Relaxed surfaces of Li12O4Cl3I (Im-3m)

Miller indices refer to the conventional cell with roughly a = 7.9 Å. A slab's termination, or an adsorbate's site, needn't be the most stable one. Unless it was free, the lattice is the bulk crystal's, which may come from another functional.

A (100) slab (9 Cl, 3 I, 36 Li and 12 O atoms), relaxed in r2SCAN with the first 20 atoms held:
60
Lattice="7.856 0 0 0 7.856 0 0 0 24.1295" pbc="T T F"
I 0 0 11.068
Cl 3.928 0 11.068
Li 1.993 1.993 11.068
Li 5.862 1.993 11.068
Cl 0 3.928 11.068
Cl 3.928 3.928 11.068
Li 1.993 5.862 11.068
Li 5.862 5.862 11.068
Li 3.928 1.934 13.002
O 1.964 1.964 13.032
O 5.892 1.964 13.032
Li 1.934 3.928 13.002
Li 5.921 3.928 13.002
O 1.964 5.892 13.032
Li 3.928 5.921 13.002
O 5.892 5.892 13.032
Li 1.993 0 13.061
Li 5.862 0 13.061
Li 0 1.993 13.061
Li 0 5.862 13.061
I 3.928 3.928 6.45
Cl 0 0 7.112
Cl 3.928 0 7.242
Cl 0 3.928 7.242
Li 1.923 1.923 7.273
Li 5.933 1.923 7.273
Li 1.923 5.933 7.273
Li 5.933 5.933 7.273
Li 2.043 0 9.087
Li 5.813 0 9.087
Li 3.928 1.948 9.092
Li 0 2.043 9.087
O 1.993 1.993 9.115
O 5.862 1.993 9.115
Li 1.948 3.928 9.092
Li 5.908 3.928 9.092
Li 0 5.813 9.087
O 1.993 5.862 9.115
Li 3.928 5.908 9.092
O 5.862 5.862 9.115
Cl 0 0 15.002
Cl 3.928 0 15
Li 1.917 1.917 14.988
Li 5.938 1.917 14.988
Cl 0 3.928 15
Li 1.917 5.938 14.988
Li 5.938 5.938 14.988
I 3.928 3.928 15.051
O 1.927 1.927 16.932
O 5.929 1.927 16.932
O 1.927 5.929 16.932
O 5.929 5.929 16.932
Li 1.926 0 16.958
Li 5.93 0 16.958
Li 0 1.926 16.958
Li 3.928 1.906 16.983
Li 1.906 3.928 16.983
Li 5.95 3.928 16.983
Li 0 5.93 16.958
Li 3.928 5.95 16.983

A (310) slab (15 Cl, 5 I, 60 Li and 20 O atoms), relaxed in r2SCAN with the first 36 atoms held:
100
Lattice="7.856 0 0 -3.928 12.4214 0 0 0 26.7387" pbc="T T F"
Li 0 0.037 11.478
O 1.964 0 11.497
O 5.892 0 11.497
Cl 0 6.211 11.497
Cl 3.928 6.211 11.497
Li 0 12.384 11.515
Li 1.934 1.854 12.146
Li 5.921 1.854 12.146
Li -1.934 8.046 12.109
Li 1.934 8.046 12.109
Li 0 3.708 12.702
O 1.964 3.726 12.739
O 5.892 3.726 12.739
Cl 0 9.937 12.739
I 3.928 9.937 12.739
Li 3.928 3.745 12.776
Li 1.993 5.599 13.332
Li 5.862 5.599 13.332
Li -1.934 11.828 13.369
Li 1.934 11.828 13.369
Cl 0 1.242 13.981
Cl 3.928 1.242 13.981
Li 3.928 7.415 14
O -1.964 7.453 13.981
Li 0 7.49 13.962
O 1.964 7.453 13.981
Li 1.993 3.077 14.593
Li 5.862 3.077 14.593
Li -1.934 9.307 14.63
Li 1.934 9.307 14.63
I 0 4.969 15.223
Cl 3.928 4.969 15.223
O -1.964 11.179 15.223
Li 0 11.161 15.186
O 1.964 11.179 15.223
Li 3.928 11.198 15.261
I -0.021 7.683 7.069
Li 2.059 5.991 7.438
Li -1.955 12.019 7.541
Li -0.1 1.237 7.586
Li 4.197 1.226 7.682
O 1.836 1.313 7.855
O 5.99 1.503 7.916
Cl 3.87 7.43 7.912
Li 1.857 3.094 8.407
Li 6.006 3.246 8.415
Li -2.052 9.127 8.51
Li 2.048 9.178 8.486
Cl 4.056 10.921 8.668
O 1.895 5 8.943
Cl -0.113 11.124 8.862
Li -0.053 5.15 9
O 5.963 4.964 9.149
Li 4.067 5.105 9.057
Li 5.98 0.656 9.573
Li -1.97 6.788 9.558
Li 1.866 0.777 9.716
Li 2.015 6.794 9.807
I 3.91 2.525 10.23
Li 3.942 8.602 10.232
Li -0.011 8.657 10.243
O -1.928 8.624 10.257
O 1.921 8.67 10.267
Cl 0.058 2.484 10.44
Li -1.904 10.584 10.772
Li 1.866 4.304 10.884
Li 5.99 4.35 10.926
Li 1.877 10.556 10.88
Li 5.919 0.619 15.785
Li -2.019 6.915 15.837
Li 2.02 6.869 15.808
Li 1.955 0.593 15.876
Cl 3.913 8.642 16.329
Cl -0.035 8.74 16.31
Li 0.041 2.454 16.391
O 2.025 2.461 16.394
O 5.917 2.436 16.467
Li 3.986 2.494 16.515
Li 2.125 4.353 16.897
Li -1.99 10.316 16.989
Li 1.941 10.507 17.112
Li 5.863 4.387 17.341
O -1.976 6.292 17.633
Li -0.095 6.129 17.704
Li 4.001 6.095 17.713
O 1.944 6.186 17.707
Cl 0.113 0.116 17.864
Li 1.928 7.974 18.106
Li 6.198 1.899 18.208
Li 1.938 2.13 18.194
Li -2.007 7.991 18.329
I 4.008 0.21 18.622
O 1.937 9.61 18.734
Cl 3.816 3.863 18.846
O -2.085 9.756 18.806
Li 3.752 9.734 18.922
Cl 0.097 3.608 18.966
Li 0.121 9.835 19.017
Li 1.92 5.159 19.199
Li -2.196 11.421 19.323

A (411) slab (18 Cl, 6 I, 72 Li and 24 O atoms), relaxed in r2SCAN with the first 44 atoms held:
120
Lattice="11.11 0 0 -5.555 11.7839 0 0 0 25.4456" pbc="T T F"
Li -1.41 9.849 10.843
Li 1.41 9.849 10.843
Li -4.145 9.83 10.899
Li 4.145 9.83 10.899
Li 0 5.198 11.313
Cl 2.777 5.237 11.327
Cl 8.332 5.237 11.327
Li 5.555 5.277 11.341
O 0 11.129 11.327
O 5.555 11.129 11.327
Li 1.41 0.645 11.755
Li 4.145 0.625 11.811
Li 6.965 0.625 11.811
Li 9.7 0.645 11.755
O 2.777 1.964 12.253
O 8.332 1.964 12.253
Li -2.819 7.856 12.253
I 0 7.856 12.253
Li 2.819 7.856 12.253
Cl 5.555 7.856 12.253
Li -1.41 3.303 12.695
Li 1.41 3.303 12.695
Li 4.145 3.283 12.751
Li 6.965 3.283 12.751
O 0 4.583 13.179
O 5.555 4.583 13.179
Li 5.555 10.435 13.165
Cl -2.777 10.475 13.179
Li 0 10.514 13.193
Cl 2.777 10.475 13.179
Li 4.145 5.882 13.607
Li 6.965 5.882 13.607
Li -1.41 5.862 13.663
Li 1.41 5.862 13.663
I 0 1.309 14.105
Li 2.819 1.309 14.105
Cl 5.555 1.309 14.105
Li 8.291 1.309 14.105
O -2.777 7.201 14.105
O 2.777 7.201 14.105
Li 4.145 8.54 14.547
Li 6.965 8.54 14.547
Li -1.41 8.52 14.602
Li 1.41 8.52 14.602
Li 5.587 11.684 6.636
Li -0.029 11.203 6.978
I 5.484 9.211 7.535
O 5.552 0.927 7.749
Cl -2.719 6.619 7.711
Cl 2.585 6.626 7.741
O 0.01 1.092 7.811
Li 5.959 6.585 7.793
Li 0.105 6.746 7.882
Li 4.087 1.974 8.073
Li 7.024 1.965 8.072
Li 9.669 2.049 8.136
Li 1.442 2.075 8.151
Cl -0.043 9.184 8.21
O 2.758 3.248 8.649
O 8.368 3.226 8.66
Li -2.761 9.062 8.701
Li 2.716 9.06 8.688
Li 4.03 4.631 8.942
Li -1.435 4.559 8.984
Li 1.462 4.589 8.983
Li 7.115 4.568 9.071
Li 0.009 0.115 9.436
O 5.588 5.924 9.431
Li 5.558 0.058 9.465
O -0.015 5.831 9.451
Cl -2.793 11.551 9.483
Cl 2.778 11.576 9.497
Li -1.504 7.051 9.938
Li 4.14 7.14 9.882
Li 1.523 7.041 9.981
Li 6.982 7.113 10.078
Li 8.414 2.582 10.446
I 5.552 2.682 10.431
O -2.833 8.463 10.432
O 2.83 8.469 10.422
Li 2.714 2.637 10.453
Cl 0.003 2.693 10.559
Cl 2.802 3.902 14.824
Cl 8.308 3.904 14.822
Li 5.555 3.898 14.967
Li 0.001 4.016 15.035
O 5.555 9.85 14.968
O 0 9.905 15.03
Li -4.146 11.155 15.43
Li -1.357 11.186 15.443
Li 1.361 11.184 15.442
Li 4.149 11.157 15.435
Li -2.63 6.273 15.871
Li 2.628 6.273 15.871
Cl 0 6.722 15.919
O 2.818 0.673 16.007
O 8.291 0.675 16.008
Li 4.255 1.95 16.419
Li 6.851 1.948 16.421
Li 1.32 1.97 16.493
Li 9.787 1.973 16.492
I 5.554 6.821 16.526
O 5.554 3.275 16.738
Li -0.003 9.218 16.744
O -0.001 3.308 16.818
Li 5.554 9.477 16.755
Cl -2.693 9.211 17.061
Cl 2.696 9.212 17.063
Li 4.185 4.452 17.343
Li 6.925 4.452 17.341
Li -1.273 4.508 17.448
Li 1.274 4.504 17.447
O 2.719 5.496 17.592
O 8.39 5.497 17.592
Li -2.796 11.568 17.612
Li 2.796 11.571 17.613
Cl 5.554 11.614 17.782
Li -3.054 7.052 18.225
Li 3.042 7.053 18.228
I -0.001 11.67 18.444
